Relaxed surfaces of InZn2 (P63/mmc)

Miller indices refer to the conventional cell with roughly a = 5.2 Å, c = 9.4 Å. A slab's termination, or an adsorbate's site, needn't be the most stable one. Unless it was free, the lattice is the bulk crystal's, which may come from another functional.

A (10-13) slab (20 In and 40 Zn atoms), relaxed in r2SCAN with the first 18 atoms held:
60
Lattice="5.0388 0 0 2.5194 16.5149 0 0 0 27.4175" pbc="T T F"
In 2.519 1.431 11.416
Zn 3.776 15.168 11.381
Zn 6.301 15.168 11.381
Zn 5.039 5.759 12.267
Zn 2.519 9.597 12.49
Zn 5.039 13.435 12.714
In 5.039 1.248 13.565
Zn 1.263 4.025 13.6
Zn 3.776 4.025 13.6
In 2.519 6.806 13.633
Zn 5.039 16.125 13.821
In 5.039 8.929 14.008
Zn 3.782 11.709 14.041
Zn 6.296 11.709 14.041
In 2.519 14.486 14.076
Zn 2.519 2.3 14.927
Zn 5.039 6.138 15.151
Zn 2.519 9.976 15.374
Zn 2.525 16.402 7.822
Zn 2.524 4.12 8.128
In 2.528 13.657 8.102
In 5.043 4.917 8.224
In 5.04 8.335 8.176
Zn 1.258 2.013 8.548
Zn 3.794 2.017 8.547
Zn 2.525 6.592 8.633
Zn 3.796 11.194 8.594
Zn 6.288 11.196 8.596
In 5.046 15.815 8.648
Zn 2.521 9.08 9.158
Zn 5.04 13.2 9.807
Zn 5.04 0.71 10.511
Zn 5.029 3.292 10.976
In 2.515 4.791 10.967
Zn 1.257 7.596 10.968
Zn 3.784 7.597 10.972
In 5.042 10.24 11.123
In 2.516 12.399 11.259
In 5.027 14.587 16.237
Zn 2.519 12.618 16.333
In 5.041 3.422 16.402
Zn 1.251 0.733 16.507
Zn 3.783 0.725 16.497
In 2.518 5.497 16.548
Zn 1.263 8.155 16.657
Zn 3.774 8.154 16.658
In 5.042 11.035 16.692
Zn 2.519 2.601 17.935
Zn 2.517 15.581 17.993
Zn 5.038 6.607 18.4
Zn 3.763 13.452 18.596
Zn 6.305 13.452 18.594
Zn 5.04 9.097 18.923
Zn 1.265 4.534 19.131
Zn 3.773 4.533 19.129
In 5.036 16.307 19.246
In 5.038 1.923 19.45
In 2.517 7.35 19.435
Zn 5.035 11.516 19.525
In 2.516 10.705 19.77
